Relaxed surfaces of Mn2FeB2 (P4/mbm)

Miller indices refer to the conventional cell with roughly a = 5.4 Å, c = 3.0 Å. A slab's termination, or an adsorbate's site, needn't be the most stable one. Unless it was free, the lattice is the bulk crystal's, which may come from another functional.

A (201) slab (24 B, 12 Fe and 24 Mn atoms, net moment 85.1 μB), relaxed in r2SCAN:
60
Lattice="5.4836 0 0 0 8.0854 0 0 0 25.2971" pbc="T T F"
B 3.411 3.749 7.216
B 4.814 7.791 7.216
Mn 3.762 1.56 7.346
Mn 4.463 5.602 7.346
Fe 5.477 3.303 7.542
Fe 2.749 7.345 7.542
B 2.096 2.839 7.923
B 0.646 6.882 7.923
Mn 0.902 0.973 7.989
Mn 1.84 5.016 7.989
B 4.838 1.862 9.171
B 3.388 5.904 9.171
Mn 3.701 3.714 9.362
Mn 4.524 7.756 9.362
Fe 2.728 1.41 9.617
Fe 0.014 5.452 9.617
Mn 0.963 3.153 9.908
Mn 1.779 7.195 9.908
B 0.636 0.978 10.114
B 2.105 5.02 10.114
B 4.851 4.039 11.174
B 3.374 8.081 11.174
Mn 4.532 1.866 11.331
Mn 3.693 5.909 11.331
Fe 2.741 3.6 11.654
Fe 0.001 7.643 11.654
Mn 1.794 1.294 11.949
Mn 0.948 5.337 11.949
B 0.646 3.161 12.106
B 2.096 7.204 12.106
B 3.387 2.176 13.191
B 4.838 6.219 13.191
Mn 3.69 0 13.349
Mn 4.535 4.043 13.349
Fe 5.483 1.737 13.643
Fe 2.743 5.78 13.643
Mn 1.79 3.472 13.966
Mn 0.952 7.514 13.966
B 2.109 1.299 14.123
B 0.633 5.342 14.123
B 4.847 0.317 15.183
B 3.378 4.36 15.183
Mn 3.705 2.185 15.389
Mn 4.521 6.228 15.389
Fe 5.47 3.928 15.68
Fe 2.755 7.971 15.68
Mn 0.959 1.624 15.935
Mn 1.782 5.666 15.935
B 2.096 3.476 16.126
B 0.646 7.518 16.126
Mn 4.581 0.321 17.308
Mn 3.644 4.364 17.308
B 4.838 2.499 17.374
B 3.388 6.541 17.374
Fe 2.735 2.035 17.756
Fe 0.007 6.077 17.756
Mn 1.02 3.778 17.951
Mn 1.721 7.82 17.951
B 0.669 1.589 18.081
B 2.073 5.632 18.081

A (201) slab with FeMn2 beyond the crystal's formula (22 B, 12 Fe and 24 Mn atoms, net moment 88 μB), relaxed in r2SCAN:
58
Lattice="5.4836 0 0 0 8.0854 0 0 0 25.2971" pbc="T T F"
B 3.404 5.954 7.217
Mn 3.65 3.798 7.343
Mn 4.502 7.784 7.369
Fe 2.684 1.416 7.545
Fe 5.452 5.493 7.545
B 2.066 5.07 7.944
Mn 0.942 3.142 7.968
Mn 1.832 7.21 8.001
B 0.67 0.966 8.087
B 4.834 4.019 9.134
B 3.388 0.009 9.172
Mn 4.535 1.843 9.298
Mn 3.691 5.899 9.37
Fe 2.73 3.597 9.636
Fe 0.005 7.642 9.637
Mn 1.798 1.298 9.94
Mn 0.953 5.337 9.909
B 0.635 3.166 10.115
B 2.102 7.207 10.124
B 3.39 2.176 11.163
B 4.848 6.217 11.179
Mn 3.695 0.003 11.332
Mn 4.531 4.049 11.328
Fe 5.482 1.74 11.637
Fe 2.737 5.783 11.658
Mn 1.794 3.478 11.953
Mn 0.949 7.52 11.951
B 2.098 1.305 12.113
B 0.642 5.341 12.111
B 4.842 0.32 13.186
B 3.386 4.357 13.184
Mn 3.69 2.183 13.344
Mn 4.535 6.226 13.346
Fe 2.747 7.964 13.639
Fe 0.002 3.922 13.66
Mn 0.953 1.612 13.969
Mn 1.789 5.658 13.965
B 2.093 3.485 14.134
B 0.635 7.529 14.118
B 4.849 2.495 15.183
B 3.382 6.54 15.173
Mn 4.531 0.324 15.388
Mn 3.686 4.363 15.357
Fe 2.754 2.064 15.662
Fe 5.478 6.104 15.66
Mn 1.792 7.848 15.927
Mn 0.948 3.818 15.999
B 2.096 5.652 16.125
B 0.649 1.642 16.163
B 4.814 4.695 17.21
Mn 4.542 2.52 17.329
Mn 3.652 6.536 17.296
B 3.418 0.591 17.353
Fe 0.031 0.168 17.752
Fe 2.799 4.245 17.752
Mn 0.981 5.962 17.928
Mn 1.833 1.863 17.954
B 2.08 7.793 18.08

A (201) slab with B8Mn12 beyond the crystal's formula (24 B, 8 Fe and 28 Mn atoms, net moment 84.5 μB), relaxed in r2SCAN:
60
Lattice="5.4836 0 0 0 8.0854 0 0 0 27.7722" pbc="T T F"
B 4.823 1.886 8.466
B 3.403 5.929 8.466
Mn 3.717 3.737 8.603
Mn 4.508 7.78 8.603
Mn 2.729 1.415 8.676
Mn 0.013 5.458 8.676
B 0.645 0.972 9.218
Mn 0.901 3.134 9.248
B 2.097 5.015 9.218
Mn 1.841 7.176 9.248
B 3.381 0.01 10.392
B 4.844 4.053 10.392
Mn 4.52 1.85 10.601
Mn 3.706 5.893 10.601
Fe 2.728 3.581 10.861
Fe 0.014 7.624 10.861
Mn 1.782 1.29 11.161
Mn 0.96 5.333 11.161
B 0.633 3.157 11.352
B 2.109 7.2 11.352
B 3.378 2.176 12.413
B 4.848 6.218 12.413
Mn 4.533 4.042 12.572
Mn 3.692 8.084 12.572
Fe 0.002 1.737 12.886
Fe 2.74 5.779 12.886
Mn 1.796 3.477 13.188
Mn 0.946 7.52 13.188
B 2.095 1.298 13.348
B 0.647 5.341 13.348
B 4.837 0.32 14.424
B 3.389 4.363 14.424
Mn 3.688 2.184 14.585
Mn 4.537 6.227 14.585
Fe 5.482 3.924 14.886
Fe 2.743 7.967 14.886
Mn 0.95 1.619 15.201
Mn 1.791 5.662 15.201
B 2.106 3.485 15.359
B 0.636 7.528 15.359
B 4.85 2.504 16.42
B 3.375 6.546 16.42
Mn 4.524 0.328 16.611
Mn 3.702 4.371 16.611
Fe 2.756 2.08 16.911
Fe 5.47 6.122 16.911
Mn 0.964 3.811 17.171
Mn 1.778 7.854 17.171
B 0.64 1.608 17.38
B 2.102 5.651 17.38
Mn 4.582 2.527 18.524
Mn 3.643 6.57 18.524
B 3.387 0.646 18.555
B 4.839 4.689 18.555
Mn 5.471 0.203 19.097
Mn 2.755 4.246 19.097
Mn 1.766 1.924 19.169
Mn 0.975 5.967 19.169
B 0.661 3.775 19.306
B 2.081 7.818 19.306

A (201) slab with Fe2Mn4 beyond the crystal's formula (20 B, 12 Fe and 24 Mn atoms, net moment 91 μB), relaxed in r2SCAN:
56
Lattice="5.4836 0 0 0 8.0854 0 0 0 24.966" pbc="T T F"
Mn 4.618 3.478 7.18
Mn 3.607 7.521 7.18
Fe 0.052 1.101 7.371
Fe 2.689 5.144 7.371
Mn 1.792 2.817 7.83
Mn 0.949 6.86 7.83
B 2.041 0.663 7.947
B 0.701 4.706 7.947
B 3.393 3.7 8.961
B 4.833 7.742 8.961
Mn 3.698 1.518 9.142
Mn 4.527 5.561 9.142
Fe 0.006 3.28 9.485
Fe 2.736 7.323 9.485
Mn 0.936 0.971 9.784
Mn 1.806 5.014 9.784
B 2.107 2.838 9.959
B 0.635 6.881 9.959
B 4.834 1.846 11
B 3.391 5.889 11
Mn 3.696 3.72 11.165
Mn 4.53 7.763 11.165
Fe 2.739 1.413 11.475
Fe 0.002 5.456 11.475
Mn 0.948 3.152 11.792
Mn 1.794 7.194 11.792
B 0.641 0.975 11.955
B 2.101 5.018 11.955
B 4.843 4.039 13.011
B 3.383 8.081 13.011
Mn 4.536 1.862 13.174
Mn 3.69 5.905 13.174
Fe 2.744 3.601 13.491
Fe 5.481 7.644 13.491
Mn 1.788 1.294 13.801
Mn 0.954 5.336 13.801
B 0.649 3.168 13.966
B 2.093 7.21 13.966
B 3.377 2.176 15.007
B 4.849 6.219 15.007
Mn 3.678 0 15.182
Mn 4.547 4.043 15.182
Fe 5.478 1.733 15.481
Fe 2.748 5.776 15.481
Mn 1.786 3.495 15.824
Mn 0.956 7.538 15.824
B 2.091 1.314 16.005
B 0.651 5.357 16.005
B 4.783 0.308 17.019
B 3.443 4.351 17.019
Mn 3.691 2.196 17.136
Mn 4.534 6.239 17.136
Fe 5.431 3.912 17.595
Fe 2.794 7.955 17.595
Mn 0.865 1.536 17.786
Mn 1.877 5.578 17.786

A (201) slab with Fe4Mn4 beyond the crystal's formula (20 B, 14 Fe and 24 Mn atoms, net moment 93.3 μB), relaxed in r2SCAN:
58
Lattice="5.4836 0 0 0 8.0854 0 0 0 28.3839" pbc="T T F"
Fe 5.064 7.836 8.07
Mn 3.607 1.632 8.905
Mn 4.554 5.547 8.895
Fe 2.738 7.365 9.048
Fe 0.081 3.218 9.085
Mn 1.799 4.992 9.519
Mn 0.957 1.021 9.604
B 0.687 6.883 9.558
B 2.059 2.855 9.692
B 4.834 1.851 10.701
B 3.385 5.883 10.667
Mn 4.531 7.747 10.834
Mn 3.704 3.7 10.866
Fe 2.751 1.422 11.21
Fe 0.008 5.458 11.181
Mn 0.936 3.161 11.513
Mn 1.797 7.199 11.454
B 0.637 0.975 11.674
B 2.104 5.022 11.656
B 4.835 4.034 12.716
B 3.389 8.072 12.705
Mn 4.533 1.854 12.884
Mn 3.694 5.906 12.863
Fe 2.742 3.598 13.19
Fe 0.003 7.636 13.181
Mn 1.796 1.29 13.506
Mn 0.949 5.337 13.497
B 2.099 7.2 13.649
B 0.644 3.161 13.672
B 3.384 2.18 14.735
B 4.839 6.219 14.712
Mn 3.688 0.005 14.878
Mn 4.534 4.043 14.887
Fe 5.481 1.744 15.203
Fe 2.741 5.782 15.194
Mn 1.79 3.474 15.521
Mn 0.951 7.526 15.5
B 2.094 1.309 15.679
B 0.649 5.346 15.668
B 4.847 0.319 16.71
B 3.379 4.358 16.728
Mn 3.687 2.181 16.93
Mn 4.548 6.219 16.87
Fe 5.475 3.922 17.203
Fe 2.733 7.958 17.174
Mn 1.78 5.68 17.517
Mn 0.953 1.633 17.55
B 2.098 3.497 17.717
B 0.65 7.529 17.683
B 3.424 6.525 18.692
Mn 4.527 0.274 18.78
B 4.797 2.497 18.826
Mn 3.685 4.388 18.865
Fe 2.746 2.015 19.336
Fe 5.403 6.163 19.299
Mn 0.929 3.833 19.489
Mn 1.877 7.748 19.479
Fe 0.42 1.544 20.314

A (201) slab with Fe4 beyond the crystal's formula (20 B, 14 Fe and 20 Mn atoms, net moment 81.2 μB), relaxed in r2SCAN:
54
Lattice="5.4836 0 0 0 8.0854 0 0 0 28.3839" pbc="T T F"
Fe 3.633 1.597 9.068
Fe 5.455 3.345 9.173
Fe 2.76 7.371 9.177
Mn 0.896 0.953 9.481
Mn 1.822 5.031 9.534
B 2.068 2.848 9.587
B 0.71 6.897 9.66
B 4.835 1.843 10.715
B 3.415 5.887 10.668
Mn 3.666 3.704 10.893
Mn 4.562 7.738 10.88
Fe 5.458 5.453 11.083
Fe 2.728 1.41 11.188
Mn 0.941 3.156 11.478
Mn 1.807 7.188 11.513
B 0.64 0.977 11.657
B 2.091 5.027 11.661
B 4.839 4.033 12.701
B 3.393 8.071 12.71
Mn 4.529 1.86 12.875
Mn 3.707 5.894 12.863
Fe 2.737 3.602 13.193
Fe 0.004 7.637 13.188
Mn 1.789 1.296 13.51
Mn 0.941 5.338 13.502
B 0.64 3.165 13.656
B 2.105 7.2 13.667
B 3.378 2.18 14.717
B 4.844 6.215 14.728
Mn 4.543 4.042 14.882
Mn 3.695 8.084 14.874
Fe 5.479 1.743 15.196
Fe 2.747 5.778 15.19
Mn 1.776 3.486 15.521
Mn 0.955 7.521 15.509
B 2.09 1.309 15.673
B 0.644 5.347 15.683
B 4.844 0.317 16.727
B 3.392 4.353 16.723
Mn 3.676 2.192 16.871
Mn 4.543 6.224 16.906
Fe 2.756 7.97 17.196
Fe 0.025 3.927 17.301
Mn 0.921 1.642 17.504
Mn 1.818 5.676 17.491
B 2.069 3.494 17.716
B 0.649 7.537 17.669
B 4.774 2.483 18.724
Mn 3.661 4.349 18.85
B 3.416 6.532 18.797
Mn 4.587 0.342 18.903
Fe 2.724 2.009 19.207
Fe 0.029 6.035 19.211
Fe 1.85 7.783 19.315

A (201) slab with Fe4Mn12 beyond the crystal's formula (16 B, 12 Fe and 28 Mn atoms, net moment 107.9 μB), relaxed in r2SCAN:
56
Lattice="5.4836 0 0 0 8.0854 0 0 0 27.7722" pbc="T T F"
Mn 0.312 1.194 8.074
Mn 2.43 5.236 8.074
Mn 4.138 3.368 8.422
Mn 4.088 7.411 8.422
Fe 2.762 1.427 8.849
Fe 5.463 5.47 8.849
Mn 1.101 3.295 9.27
Mn 1.641 7.337 9.27
B 4.878 4.041 10.37
B 3.347 8.084 10.37
Mn 4.552 1.843 10.6
Mn 3.673 5.886 10.6
Fe 2.819 3.586 10.852
Fe 5.407 7.629 10.852
Mn 1.792 1.307 11.201
Mn 0.95 5.35 11.201
B 0.685 3.164 11.336
B 2.057 7.207 11.336
B 3.397 2.172 12.406
B 4.829 6.215 12.406
Mn 4.547 4.04 12.568
Mn 3.678 8.083 12.568
Fe 0.005 1.741 12.893
Fe 2.737 5.784 12.893
Mn 1.803 3.48 13.191
Mn 0.939 7.523 13.191
B 2.095 1.303 13.357
B 0.647 5.346 13.357
B 4.837 0.315 14.415
B 3.389 4.358 14.415
Mn 3.68 2.181 14.581
Mn 4.545 6.224 14.581
Fe 5.479 3.92 14.88
Fe 2.746 7.962 14.88
Mn 0.936 1.621 15.204
Mn 1.806 5.664 15.204
B 2.087 3.489 15.367
B 0.655 7.532 15.367
B 4.798 2.497 16.436
B 3.427 6.539 16.436
Mn 4.534 0.311 16.571
Mn 3.691 4.354 16.571
Fe 2.665 2.075 16.92
Fe 0.077 6.118 16.92
Mn 0.931 3.818 17.172
Mn 1.81 7.86 17.172
B 0.605 1.62 17.402
B 2.137 5.663 17.402
Mn 4.382 2.366 18.502
Mn 3.843 6.409 18.502
Fe 0.021 0.191 18.923
Fe 2.721 4.234 18.923
Mn 1.346 2.293 19.351
Mn 1.396 6.335 19.351
Mn 3.053 0.425 19.699
Mn 5.172 4.468 19.699

A (201) slab with Fe3Mn8 beyond the crystal's formula (18 B, 12 Fe and 26 Mn atoms, net moment 98.2 μB), relaxed in r2SCAN:
56
Lattice="5.4836 0 0 0 8.0854 0 0 0 27.7722" pbc="T T F"
Mn 4.325 2.989 8.193
Mn 2.527 4.96 8.316
Mn 4.485 7.826 8.531
Fe 5.404 5.355 8.764
Fe 2.62 1.433 8.875
Mn 1.688 7.284 9.207
B 0.605 1.083 9.338
Mn 0.996 3.136 9.355
B 4.828 4.001 10.313
B 3.352 0.005 10.383
Mn 4.514 1.827 10.619
Mn 3.73 5.925 10.605
Fe 2.789 3.583 10.813
Fe 5.457 7.662 10.88
Mn 0.955 5.335 11.137
Mn 1.784 1.28 11.229
B 2.087 7.185 11.329
B 0.66 3.168 11.369
B 3.385 2.174 12.417
B 4.846 6.217 12.401
Mn 4.539 4.044 12.545
Mn 3.687 8.084 12.581
Fe 0 1.744 12.909
Fe 2.738 5.78 12.872
Mn 1.806 3.48 13.189
Mn 0.945 7.518 13.195
B 0.65 5.344 13.337
B 2.094 1.301 13.374
B 4.834 0.317 14.435
B 3.389 4.36 14.399
Mn 3.678 2.181 14.584
Mn 4.539 6.228 14.577
Fe 0 3.917 14.863
Fe 2.746 7.966 14.9
Mn 0.945 1.617 15.227
Mn 1.796 5.662 15.191
B 2.099 3.487 15.355
B 0.637 7.529 15.372
B 4.824 2.493 16.403
B 3.397 6.561 16.443
Mn 3.7 4.382 16.543
Mn 4.528 0.327 16.635
Fe 0.027 6.084 16.892
Fe 2.694 2.078 16.959
Mn 0.97 3.834 17.153
Mn 1.753 7.821 17.167
B 2.131 5.656 17.39
B 0.655 1.66 17.459
Mn 4.488 2.525 18.418
B 4.879 4.578 18.434
Mn 3.796 6.462 18.566
Fe 2.863 4.228 18.898
Fe 0.079 0.307 19.009
Mn 0.998 5.92 19.241
Mn 2.957 0.701 19.457
Mn 1.158 2.672 19.579

A (201) slab with Fe5Mn6 beyond the crystal's formula (18 B, 14 Fe and 24 Mn atoms, net moment 96.6 μB), relaxed in r2SCAN:
56
Lattice="5.4836 0 0 0 8.0854 0 0 0 28.3839" pbc="T T F"
Mn 2.392 2.912 8.425
Mn 4.51 5.667 8.842
Fe 4.048 1.165 8.906
Fe 5.348 3.253 9.098
Fe 2.664 7.356 9.152
Mn 1.686 5.128 9.528
Mn 0.943 0.939 9.564
B 0.636 6.94 9.674
B 4.85 1.85 10.704
B 3.364 5.907 10.686
Mn 3.704 3.731 10.895
Mn 4.545 7.735 10.923
Fe 2.778 1.398 11.122
Fe 5.457 5.468 11.194
Mn 0.948 3.158 11.457
Mn 1.794 7.195 11.526
B 2.088 5.008 11.635
B 0.668 0.988 11.664
B 4.839 4.036 12.708
B 3.389 8.075 12.724
Mn 4.531 1.861 12.861
Mn 3.688 5.902 12.888
Fe 2.736 3.6 13.18
Fe 5.483 7.644 13.212
Mn 1.803 1.295 13.484
Mn 0.945 5.337 13.503
B 0.647 3.16 13.643
B 2.097 7.202 13.678
B 3.386 2.178 14.706
B 4.836 6.22 14.741
Mn 3.68 0 14.9
Mn 4.538 4.043 14.881
Fe 0.001 1.736 15.172
Fe 2.747 5.78 15.204
Mn 1.796 3.478 15.496
Mn 0.952 7.519 15.523
B 2.095 1.305 15.66
B 0.645 5.344 15.676
B 4.815 0.306 16.719
B 3.395 4.372 16.749
Mn 3.69 2.185 16.858
Mn 4.536 6.223 16.927
Fe 0.027 3.912 17.19
Fe 2.706 7.982 17.262
Mn 0.939 1.645 17.461
Mn 1.779 5.649 17.489
B 2.119 3.473 17.698
B 0.634 7.53 17.68
B 4.848 2.44 18.71
Mn 4.54 0.355 18.82
Mn 3.797 4.252 18.856
Fe 2.82 2.024 19.232
Fe 0.136 6.127 19.286
Fe 1.436 0.13 19.478
Mn 0.973 3.713 19.542
Mn 3.091 6.468 19.959

A (201) slab with B6Mn12 beyond the crystal's formula (22 B, 8 Fe and 28 Mn atoms, net moment 89.2 μB), relaxed in r2SCAN:
58
Lattice="5.4836 0 0 0 8.0854 0 0 0 27.7722" pbc="T T F"
B 3.396 5.964 8.469
Mn 2.655 1.402 8.649
Mn 3.605 3.822 8.567
Mn 4.542 7.779 8.627
Mn 5.471 5.469 8.687
Mn 0.939 3.15 9.213
B 0.67 0.956 9.338
B 2.075 5.074 9.263
Mn 1.83 7.181 9.268
B 3.383 0.022 10.392
B 4.827 4.03 10.351
Mn 4.536 1.843 10.552
Mn 3.698 5.9 10.614
Fe 2.733 3.591 10.872
Fe 0.006 7.63 10.884
Mn 1.798 1.298 11.181
Mn 0.948 5.331 11.174
B 0.633 3.168 11.347
B 2.105 7.206 11.367
B 3.39 2.175 12.402
B 4.845 6.216 12.421
Mn 3.693 0.002 12.571
Mn 4.53 4.041 12.566
Fe 0.002 1.739 12.873
Fe 2.735 5.781 12.894
Mn 1.794 3.477 13.193
Mn 0.947 7.522 13.189
B 2.097 1.304 13.352
B 0.642 5.339 13.355
B 4.841 0.322 14.417
B 3.387 4.357 14.42
Mn 3.689 2.184 14.58
Mn 4.537 6.225 14.583
Fe 5.481 3.922 14.899
Fe 2.748 7.966 14.879
Mn 0.953 1.62 15.206
Mn 1.79 5.659 15.202
B 2.094 3.486 15.37
B 0.639 7.53 15.351
B 4.851 2.493 16.425
B 3.379 6.541 16.405
Mn 4.536 0.331 16.598
Mn 3.686 4.363 16.591
Fe 2.751 2.07 16.9
Fe 5.477 6.116 16.888
Mn 0.948 3.818 17.221
Mn 1.785 7.847 17.159
B 0.657 1.631 17.421
B 2.101 5.639 17.381
B 4.813 4.705 18.434
B 3.409 0.587 18.51
Mn 3.653 6.565 18.505
Mn 4.545 2.511 18.559
Mn 0.012 0.192 19.085
Mn 2.828 4.259 19.123
Mn 0.942 5.968 19.145
Mn 1.879 1.839 19.206
B 2.087 7.783 19.303

A (201) slab with O added as an adsorbate (16 B, 8 Fe, 16 Mn and 1 O atoms, net moment 46.1 μB), relaxed in RPBE with the first 20 atoms held:
41
Lattice="5.479 0 0 0 8.1262 0 0 0 21.3101" pbc="T T F"
B 4.798 1.955 5.978
B 3.421 6.018 5.978
Mn 3.734 3.831 6.14
Mn 4.485 7.894 6.14
Fe 2.756 1.524 6.364
Fe 5.463 5.587 6.364
B 0.676 1.049 6.627
B 2.063 5.113 6.627
Mn 0.876 3.231 6.757
Mn 1.864 7.294 6.757
B 3.392 0.083 7.934
B 4.827 4.147 7.934
Mn 4.526 1.937 8.139
Mn 3.692 6 8.139
Fe 2.728 3.684 8.363
Fe 0.012 7.747 8.363
Mn 1.785 1.372 8.681
Mn 0.955 5.436 8.681
B 0.629 3.248 8.871
B 2.111 7.312 8.871
B 3.368 2.295 9.923
B 4.844 6.353 9.953
Mn 3.698 0.107 10.11
Mn 4.531 4.17 10.125
Fe 5.471 1.852 10.434
Fe 2.751 5.91 10.452
Mn 1.78 3.605 10.663
Mn 0.943 7.653 10.71
B 2.088 1.396 10.854
B 0.658 5.47 10.895
Mn 3.616 2.323 12.014
B 4.819 0.488 12.087
Mn 4.542 6.367 12.108
B 3.41 4.47 12.156
Fe 0.013 3.988 12.438
Fe 2.747 8.114 12.404
Mn 1.013 1.727 12.641
Mn 1.786 5.752 12.707
B 2.072 3.567 12.822
B 0.689 7.743 13.02
O 0.324 6.628 13.772

A (201) slab with O added as an adsorbate (16 B, 8 Fe, 16 Mn and 1 O atoms, net moment 46.9 μB), relaxed in RPBE with the first 20 atoms held:
41
Lattice="5.479 0 0 0 8.1262 0 0 0 21.3101" pbc="T T F"
B 4.798 1.955 5.978
B 3.421 6.018 5.978
Mn 3.734 3.831 6.14
Mn 4.485 7.894 6.14
Fe 2.756 1.524 6.364
Fe 5.463 5.587 6.364
B 0.676 1.049 6.627
B 2.063 5.113 6.627
Mn 0.876 3.231 6.757
Mn 1.864 7.294 6.757
B 3.392 0.083 7.934
B 4.827 4.147 7.934
Mn 4.526 1.937 8.139
Mn 3.692 6 8.139
Fe 2.728 3.684 8.363
Fe 0.012 7.747 8.363
Mn 1.785 1.372 8.681
Mn 0.955 5.436 8.681
B 0.629 3.248 8.871
B 2.111 7.312 8.871
B 3.367 2.291 9.936
B 4.854 6.351 9.922
Mn 4.526 4.163 10.118
Mn 3.696 0.105 10.155
Fe 5.47 1.852 10.438
Fe 2.742 5.903 10.43
Mn 1.787 3.609 10.667
Mn 0.952 7.659 10.703
B 2.089 1.393 10.884
B 0.65 5.456 10.88
Mn 3.622 2.312 12.041
Mn 4.548 6.341 12.006
B 4.805 0.439 12.167
B 3.425 4.466 12.172
Fe 0.017 4.017 12.44
Fe 2.761 8.091 12.518
Mn 0.971 1.763 12.65
Mn 1.787 5.717 12.696
B 2.067 3.582 12.829
B 0.554 7.63 12.945
O 1.521 7.306 13.892

A (201) slab with CO added as an adsorbate (16 B, 1 C, 8 Fe, 16 Mn and 1 O atoms, net moment 45.1 μB), relaxed in RPBE with the first 20 atoms held:
42
Lattice="5.479 0 0 0 8.1262 0 0 0 21.3101" pbc="T T F"
B 4.798 1.955 5.978
B 3.421 6.018 5.978
Mn 3.734 3.831 6.14
Mn 4.485 7.894 6.14
Fe 2.756 1.524 6.364
Fe 5.463 5.587 6.364
B 0.676 1.049 6.627
B 2.063 5.113 6.627
Mn 0.876 3.231 6.757
Mn 1.864 7.294 6.757
B 3.392 0.083 7.934
B 4.827 4.147 7.934
Mn 4.526 1.937 8.139
Mn 3.692 6 8.139
Fe 2.728 3.684 8.363
Fe 0.012 7.747 8.363
Mn 1.785 1.372 8.681
Mn 0.955 5.436 8.681
B 0.629 3.248 8.871
B 2.111 7.312 8.871
B 3.369 2.294 9.941
B 4.848 6.354 9.947
Mn 3.695 0.112 10.121
Mn 4.533 4.168 10.133
Fe 5.464 1.866 10.452
Fe 2.754 5.927 10.457
Mn 1.796 3.608 10.653
Mn 0.948 7.669 10.664
B 2.081 1.398 10.882
B 0.647 5.452 10.885
Mn 3.619 2.32 12.083
Mn 4.605 6.384 12.091
B 4.806 0.429 12.156
B 3.421 4.502 12.15
Fe 2.725 8.088 12.423
Fe 0.027 4.017 12.477
Mn 0.972 1.726 12.691
Mn 1.738 5.786 12.692
B 2.055 3.603 12.77
B 0.702 7.677 12.82
C 5.235 4.106 14.228
O 5.057 4.163 15.379

A (201) slab (16 B, 8 Fe and 16 Mn atoms, net moment 46.2 μB), relaxed in RPBE with the first 20 atoms held:
40
Lattice="5.479 0 0 0 8.1262 0 0 0 21.3101" pbc="T T F"
B 4.798 1.955 5.978
B 3.421 6.018 5.978
Mn 3.734 3.831 6.14
Mn 4.485 7.894 6.14
Fe 2.756 1.524 6.364
Fe 5.463 5.587 6.364
B 0.676 1.049 6.627
B 2.063 5.113 6.627
Mn 0.876 3.231 6.757
Mn 1.864 7.294 6.757
B 3.392 0.083 7.934
B 4.827 4.147 7.934
Mn 4.526 1.937 8.139
Mn 3.692 6 8.139
Fe 2.728 3.684 8.363
Fe 0.012 7.747 8.363
Mn 1.785 1.372 8.681
Mn 0.955 5.436 8.681
B 0.629 3.248 8.871
B 2.111 7.312 8.871
B 3.369 2.292 9.939
B 4.85 6.355 9.939
Mn 3.694 0.106 10.129
Mn 4.525 4.169 10.131
Fe 5.468 1.857 10.448
Fe 2.752 5.92 10.448
Mn 1.789 3.605 10.673
Mn 0.951 7.668 10.672
B 2.088 1.395 10.877
B 0.653 5.459 10.877
Mn 3.616 2.312 12.054
Mn 4.604 6.375 12.053
B 4.802 0.429 12.184
B 3.417 4.493 12.182
Fe 0.017 4.021 12.448
Fe 2.724 8.083 12.444
Mn 0.995 1.712 12.672
Mn 1.748 5.777 12.672
B 2.059 3.587 12.835
B 0.682 7.65 12.833

A (001) slab (16 B, 8 Fe and 16 Mn atoms, net moment 58.8 μB), relaxed in r2SCAN with the first 20 atoms held:
40
Lattice="5.4836 0 0 0 5.4836 0 0 0 24.6779" pbc="T T F"
Mn 1.787 0.955 10.111
Mn 4.529 1.787 10.111
Mn 0.955 3.696 10.111
Mn 3.696 4.529 10.111
Fe 0 0 11.596
B 3.383 0.642 11.596
B 0.642 2.1 11.596
Fe 2.742 2.742 11.596
B 4.842 3.383 11.596
B 2.1 4.842 11.596
Mn 1.787 0.955 13.082
Mn 4.529 1.787 13.082
Mn 0.955 3.696 13.082
Mn 3.696 4.529 13.082
Fe 0 0 14.567
B 3.383 0.642 14.567
B 0.642 2.1 14.567
Fe 2.742 2.742 14.567
B 4.842 3.383 14.567
B 2.1 4.842 14.567
Mn 1.762 0.979 7.163
Mn 4.504 1.762 7.163
Mn 0.979 3.721 7.163
Mn 3.721 4.504 7.163
B 3.381 0.639 8.625
B 0.639 2.102 8.625
B 4.844 3.381 8.625
B 2.102 4.844 8.625
Fe 0 0 8.678
Fe 2.742 2.742 8.678
Mn 1.771 0.97 16.064
Mn 4.513 1.771 16.064
Mn 0.97 3.712 16.064
Mn 3.712 4.513 16.064
B 3.344 0.602 17.438
B 0.602 2.14 17.438
B 4.882 3.344 17.438
B 2.14 4.882 17.438
Fe 0 0 17.618
Fe 2.742 2.742 17.618

A (211) slab (24 B, 12 Fe and 24 Mn atoms, net moment 84.3 μB), relaxed in r2SCAN with the first 22 atoms held:
60
Lattice="6.2366 0 0 -2.8304 7.5738 0 0 0 25.011" pbc="T T F"
Mn 1.152 6.386 10.306
Fe 2.699 4.504 10.922
Mn 4.246 2.623 11.539
B 4.678 0.464 11.586
B -0.563 6.081 11.647
Mn 3.562 6.684 11.826
Fe 0.288 1.618 11.868
Mn 0.42 4.127 11.91
B 2.135 2.773 12.15
B -1.691 4.73 12.089
Mn 2.567 0.614 12.197
Fe 1.283 6.306 12.814
Mn 2.83 4.425 13.43
B 0.852 0.309 13.538
B 3.263 2.266 13.477
Mn 4.978 0.912 13.717
Fe -1.127 3.42 13.759
Mn -0.995 5.929 13.801
B 0.719 4.575 14.041
B 3.13 6.532 13.981
Mn 1.152 2.415 14.089
Fe 2.699 0.534 14.705
Fe 5.438 0.964 7.241
B -1.519 4.448 7.844
Mn -2.017 6.566 7.803
B 2.25 2.474 7.951
Fe 0.276 5.593 8.011
B 1.149 1.145 8.133
Mn 0.206 3.12 8.117
Mn 3.183 0.521 8.244
B 2.103 6.728 8.271
Mn 2.586 4.553 8.405
Fe 4.124 2.688 8.888
Mn 5.659 0.807 9.631
B 3.237 6.23 9.69
B 0.868 4.287 9.764
Mn -1.253 4.877 9.956
Fe -1.143 7.385 9.994
Mn 1.846 2.315 10.064
B -0.277 2.919 10.198
B 3.562 0.982 10.263
Mn 1.423 6.235 15.316
B -0.554 2.124 15.428
B 1.825 4.055 15.369
Mn 3.545 2.715 15.553
Mn 0.422 0.157 15.653
Fe 3.698 5.228 15.654
B 4.549 0.764 15.867
B -0.665 6.386 15.931
Mn -0.268 4.229 16.104
Fe 1.308 2.282 16.647
Mn 2.843 0.501 17.196
B 4.174 3.889 17.32
B 0.492 5.959 17.264
Mn 5.224 1.98 17.535
Mn 2.084 4.48 17.466
Fe 2.316 7.045 17.609
B 3.137 2.553 17.651
B 0.716 0.569 17.752
Mn -1.586 6 17.861
